Relaxed point defects in Sc2MoO6 (P2/c)

Each is one defect in a periodic cell, named by the atoms that it adds and removes. Nearby atoms may have rearranged, and its site needn't be the most stable one. Unless it was free, the lattice is the bulk crystal's, which may come from another functional.

One interstitial F atom (FMo8O48Sc16, charge -1), loosely relaxed in r2SCAN:
73
Lattice="7.3281 -5.0697 -0.0139 7.3281 5.0697 -0.0139 -2.8142 0 10.4917" pbc="T T T"
O 2.557 -0.799 0.542
O 9.729 -0.713 0.488
O 5.979 -2.37 0.706
O 6.611 2.403 0.66
F 11.977 -1.633 0.819
Sc 1.245 0.883 0.845
Sc 8.378 1.074 0.851
O 6.593 0.028 1.047
O 13.938 0.12 1.091
Mo 12.243 1.281 1.135
Mo 5.019 1.337 1.184
O 10.525 1.824 1.173
O 3.173 1.692 1.289
O 8.198 -2.699 2.256
Sc 10.357 -1.585 2.432
O 4.589 -0.099 2.396
O 8.363 2.45 2.398
O 11.829 -0.002 2.522
Sc 3.01 -1.631 2.639
Sc 6.617 -1.356 2.618
Sc 6.725 3.738 2.612
O 1.384 -0.103 2.8
O 8.683 -0.077 2.782
O 5.152 2.359 2.912
O 5.009 -2.644 2.956
Mo 1.019 1.324 4.042
O 2.744 1.868 3.978
O -0.675 0.169 4.145
Mo 8.345 1.285 4.088
O 10.083 1.803 4.079
O 6.627 0.16 4.15
Sc 4.701 0.906 4.378
Sc 12.042 0.92 4.389
O 7.25 -2.331 4.496
O 7.242 2.715 4.528
O 3.354 -0.745 4.641
O 10.668 -0.752 4.67
O 8.505 0.722 5.821
O 1.188 0.761 5.785
O 4.565 2.31 5.948
O 4.57 -2.752 5.972
Sc -0.17 -0.889 6.066
Sc 7.124 -0.921 6.069
O 5.181 -0.17 6.294
O 12.547 -0.178 6.305
O 1.783 -1.846 6.414
O 9.103 -1.838 6.429
Mo 3.513 -1.309 6.399
Mo 10.841 -1.297 6.387
O 6.693 -2.366 7.48
O 6.779 2.737 7.477
O 3.083 0.09 7.653
O 10.469 0.096 7.668
Sc 5.216 1.329 7.805
Sc 1.531 1.6 7.835
Sc 5.167 -3.779 7.866
Sc 8.875 1.58 7.852
O -0.056 0.142 8.038
O 7.231 0.153 7.99
O 3.586 -2.396 8.171
O 3.601 2.661 8.19
O 8.532 -1.794 9.1
O 1.305 -1.82 9.235
O 5.123 -0.218 9.243
Mo -0.457 -1.307 9.28
Mo 6.789 -1.289 9.261
O -2.148 -0.255 9.393
Sc 3.222 -0.92 9.619
O 5.81 -2.8 9.737
O 5.956 2.23 9.666
Sc 3.213 4.018 9.728
O 9.266 0.714 9.897
O 1.96 0.846 9.918

One interstitial F atom (FMo8O48Sc16, charge +1), loosely relaxed in r2SCAN:
73
Lattice="7.3281 -5.0697 -0.0139 7.3281 5.0697 -0.0139 -2.8142 0 10.4917" pbc="T T T"
O 10.046 -0.712 0.465
O 2.564 -0.832 0.569
O 5.911 -2.329 0.681
O 5.92 2.718 0.707
Sc 1.224 0.755 0.772
Sc 8.545 0.863 0.812
O 13.925 0.08 0.944
O 6.574 0.174 1.071
Mo 4.905 1.269 1.121
Mo 12.238 1.265 1.093
O 3.15 1.789 1.247
O 10.515 1.791 1.17
F 7.669 -3.147 2.223
O 8.135 2.334 2.303
O 8.5 -1.161 2.409
O 4.538 -0.147 2.448
O 11.977 -0.115 2.421
Sc 2.926 -1.63 2.625
Sc 10.535 -1.594 2.639
Sc 6.409 -1.365 2.553
Sc 6.63 3.766 2.583
O 1.326 -0.197 2.834
O 9.107 0.093 2.756
O 4.932 -2.718 2.946
O 5.044 2.35 2.95
O 2.609 1.824 3.916
O 6.744 0.161 3.999
Mo 8.226 1.387 4.146
O 9.978 1.872 4.065
O -0.741 0.13 4.209
Mo 0.941 1.205 4.18
Sc 4.69 0.879 4.365
Sc 11.988 0.899 4.384
O 7.264 -2.392 4.476
O 7.174 2.766 4.572
O 10.723 -0.788 4.663
O 3.328 -0.737 4.679
O 8.453 0.719 5.83
O 1.186 0.647 5.857
O 4.585 2.258 5.93
O 4.602 -2.773 5.958
Sc 7.178 -0.99 6.103
Sc -0.223 -0.938 6.167
O 5.266 -0.213 6.245
O 9.14 -1.892 6.41
Mo 10.88 -1.359 6.412
Mo 3.529 -1.339 6.399
O 12.524 -0.211 6.363
O 1.801 -1.876 6.457
O 6.825 -2.453 7.516
O 6.787 2.638 7.536
O 3.193 0.084 7.659
O 10.451 0.067 7.67
Sc 5.223 1.24 7.832
Sc 8.887 1.539 7.846
Sc 5.213 -3.766 7.87
Sc 1.538 1.566 7.879
O 7.269 0.062 8.025
O -0.037 0.063 8.058
O 3.639 -2.411 8.185
O 3.662 2.651 8.16
O 1.3 -1.874 9.248
O 8.654 -1.891 9.209
Mo -0.44 -1.385 9.303
Mo 6.905 -1.347 9.316
O -2.092 -0.239 9.379
O 5.215 -0.247 9.396
Sc 10.59 -0.955 9.588
Sc 3.27 -0.943 9.603
O 5.851 -2.796 9.791
O 5.818 2.248 9.752
O 1.899 0.698 9.892
O 9.25 0.723 9.86

One interstitial F atom (FMo8O48Sc16, charge +3), loosely relaxed in r2SCAN:
73
Lattice="7.3281 -5.0697 -0.0139 7.3281 5.0697 -0.0139 -2.8142 0 10.4917" pbc="T T T"
O 9.918 -0.679 0.549
O 2.758 -0.548 0.554
O 6.034 2.861 0.621
O 6.096 -2.324 0.716
Sc 8.598 -4.029 0.794
Sc 8.563 0.942 0.835
O 4.135 -0.461 0.892
O 14.019 0.229 1.038
O 6.494 0.25 1.131
O 3.343 1.931 1.135
Mo 12.305 1.327 1.176
O 10.553 1.85 1.227
Mo 5.09 1.531 1.268
O 8.322 -2.634 2.256
O 4.284 -0.311 2.317
O 8.214 2.408 2.298
O 11.96 -0.17 2.39
Sc 10.215 -1.47 2.595
Sc 6.697 -1.387 2.597
Sc 6.722 3.887 2.609
Sc 2.775 -1.775 2.764
O 1.361 -0.098 2.779
O 8.639 -0.094 2.755
O 5.109 -2.743 2.938
O 5.243 2.225 2.932
O 2.815 1.855 3.942
Mo 1.076 1.332 4.046
O 6.565 0.159 4.089
Mo 8.21 1.271 4.108
O 9.997 1.745 4.073
O -0.653 0.215 4.181
Sc 12.042 0.914 4.383
O 7.33 -2.31 4.468
Sc 4.677 0.909 4.542
O 7.251 2.766 4.519
O 3.38 -0.763 4.649
O 10.715 -0.751 4.625
O 8.428 0.725 5.821
O 1.284 0.782 5.764
O 4.653 -2.729 5.968
Sc -0.12 -0.812 6.009
O 4.609 2.318 5.957
Sc 7.133 -0.952 6.073
O 5.232 -0.172 6.323
O 12.571 -0.165 6.303
O 9.163 -1.763 6.409
Mo 3.532 -1.326 6.409
Mo 10.918 -1.277 6.381
O 1.798 -1.852 6.451
O 6.878 -2.355 7.522
O 6.716 2.759 7.462
O 3.191 0.107 7.638
O 10.531 0.161 7.657
Sc 5.295 -3.695 7.839
Sc 1.57 1.699 7.773
Sc 5.143 1.264 7.879
Sc 8.986 1.553 7.856
O 0.014 0.17 7.964
O 7.241 0.183 8.068
O 3.631 -2.381 8.185
O 3.671 2.752 8.152
Mo 6.88 3.696 9.024
O 1.282 -1.809 9.248
O 8.676 -1.749 9.238
Mo 6.96 -1.238 9.314
O -1.974 -0.163 9.431
O 5.173 -0.118 9.463
Sc 3.296 -0.942 9.618
Sc 10.676 -0.799 9.564
O 5.862 -2.678 9.723
F 2.14 0.922 9.667
O 5.889 2.394 9.813
O 9.304 0.804 9.905

One interstitial F atom (FMo8O48Sc16, atomic moments summing to 0.8 μB), loosely relaxed in r2SCAN:
73
Lattice="7.3281 -5.0697 -0.0139 7.3281 5.0697 -0.0139 -2.8142 0 10.4917" pbc="T T T"
O 2.523 -0.809 0.539
O 9.759 -0.737 0.501
O 6.65 2.423 0.596
O 6.023 -2.368 0.701
F 11.936 -1.701 0.799
Sc 1.204 0.845 0.826
Sc 8.429 1.036 0.827
O 6.549 0.059 1.146
O 13.921 0.107 1.077
Mo 12.251 1.302 1.125
Mo 5.147 1.385 1.127
O 10.521 1.818 1.176
O 3.199 1.617 1.394
O 8.226 -2.738 2.256
O 4.392 0.019 2.338
O 8.333 2.414 2.388
Sc 10.38 -1.548 2.508
O 11.859 0.007 2.505
Sc 2.97 -1.649 2.631
Sc 6.714 -1.423 2.632
Sc 6.735 3.764 2.652
O 1.365 -0.128 2.814
O 8.695 -0.114 2.781
O 4.994 -2.582 2.937
O 5.191 2.364 2.892
O 2.753 1.875 3.994
O 6.6 0.137 4.107
Mo 1.038 1.302 4.058
Mo 8.326 1.271 4.082
O 10.064 1.795 4.073
O -0.685 0.173 4.162
Sc 4.705 0.931 4.387
Sc 12.038 0.938 4.388
O 7.262 -2.352 4.5
O 7.24 2.706 4.537
O 10.686 -0.753 4.648
O 3.357 -0.736 4.638
O 1.206 0.743 5.792
O 8.479 0.714 5.812
O 4.568 -2.742 5.967
O 4.571 2.32 5.951
Sc -0.182 -0.894 6.073
Sc 7.108 -0.929 6.067
O 5.181 -0.161 6.295
O 12.53 -0.168 6.307
O 1.786 -1.846 6.42
O 9.102 -1.833 6.412
Mo 3.511 -1.302 6.384
Mo 10.842 -1.294 6.386
O 6.687 -2.359 7.485
O 6.784 2.729 7.477
O 3.091 0.094 7.667
O 10.452 0.098 7.672
Sc 5.207 1.32 7.818
Sc 1.533 1.604 7.814
Sc 8.855 1.586 7.842
Sc 5.171 -3.771 7.866
O -0.056 0.14 8.026
O 7.203 0.154 7.998
O 3.599 -2.389 8.179
O 3.597 2.672 8.179
O 8.54 -1.777 9.082
O 1.303 -1.815 9.241
Mo -0.457 -1.306 9.273
Mo 6.807 -1.288 9.264
O 5.112 -0.191 9.332
O -2.154 -0.248 9.381
Sc 3.217 -0.942 9.595
Sc 10.544 -1.008 9.672
O 5.972 2.224 9.661
O 5.858 -2.817 9.76
O 9.252 0.731 9.898
O 1.938 0.878 9.919

One interstitial F atom (FMo8O48Sc16, charge +2, atomic moments summing to 0.9 μB), loosely relaxed in r2SCAN:
73
Lattice="7.3281 -5.0697 -0.0139 7.3281 5.0697 -0.0139 -2.8142 0 10.4917" pbc="T T T"
O 2.668 -0.777 0.482
O 9.954 -0.736 0.487
O 5.99 -2.273 0.626
Sc 1.307 0.857 0.702
O 5.981 2.789 0.672
Sc 8.612 0.914 0.756
O 6.642 0.218 0.991
O 14.03 0.215 1.048
Mo 12.384 1.297 1.042
Mo 4.934 1.348 1.13
O 10.611 1.778 1.133
O 3.202 1.858 1.197
F 8.148 -2.627 1.974
O 8.202 2.32 2.213
O 4.614 -0.107 2.402
O 12.004 -0.087 2.406
Sc 3.113 -1.679 2.482
Sc 10.415 -1.447 2.511
Sc 6.623 -1.209 2.475
O 1.553 -0.244 2.646
Sc 6.662 3.715 2.553
O 8.712 -0.157 2.717
O 5.112 -2.644 2.876
O 5.059 2.393 2.899
O 2.642 2.023 3.848
O 10.09 1.846 3.904
Mo 8.369 1.306 3.97
O 6.662 0.12 4.109
O -0.441 0.188 4.058
Mo 1.43 0.792 4.175
Sc 4.852 -4.13 4.32
Sc 4.745 0.925 4.343
O 7.666 -2.445 4.367
O 7.271 2.726 4.443
O 10.727 -0.675 4.595
O 3.08 -0.421 4.663
O 6.449 -2.552 4.962
O 8.545 0.775 5.724
O 4.35 -2.771 5.877
O 1.175 0.655 5.941
O 4.597 2.345 5.887
Sc 7.18 -0.831 6.064
Sc 7.119 4.067 6.082
O 5.158 -0.21 6.228
O 12.61 -0.135 6.215
Mo 10.863 -1.268 6.297
O 1.793 -1.829 6.419
O 9.147 -1.82 6.378
Mo 3.519 -1.316 6.486
O 6.797 -2.372 7.464
O 6.815 2.635 7.485
O 10.532 0.144 7.589
O 3.152 0.161 7.705
Sc 5.253 -3.792 7.813
Sc 5.177 1.328 7.81
Sc 8.859 1.546 7.771
O 7.292 0.114 7.95
Sc 1.579 1.624 7.873
O -0.062 0.09 8.038
O 3.632 2.701 8.119
O 3.731 -2.282 8.152
O 1.349 -1.875 9.174
O 8.645 -1.8 9.191
Mo 6.894 -1.311 9.246
Mo -0.383 -1.346 9.255
O 5.254 -0.187 9.33
O -2.091 -0.183 9.376
Sc 10.654 -0.947 9.535
Sc 3.277 -0.835 9.602
O 5.887 -2.775 9.696
O 5.819 2.325 9.701
O 9.339 0.725 9.829
O 1.911 0.786 9.89
